Relaxed crystal structures

ScCu2 (Imma), relaxed in r2SCAN:
{"group": "Imma", "cell": {"a": 4.187, "b": 6.237, "c": 7.032}, "sites": [["Sc", "4e", 0, 0.25, 0.0494], ["Cu", "8h", 0, 0.0503, 0.6648]]}

YCu2 (I4/mmm), relaxed in r2SCAN:
{"group": "I4/mmm", "cell": {"a": 3.409, "c": 8.981}, "sites": [["Y", "2a", 0, 0, 0], ["Cu", "4e", 0, 0, 0.3132]]}

ScAu2 (Imma), relaxed in r2SCAN:
{"group": "Imma", "cell": {"a": 3.78, "b": 6.648, "c": 9.388}, "sites": [["Sc", "4e", 0, 0.25, 0.0326], ["Au", "8h", 0, 0.0242, 0.6459]]}
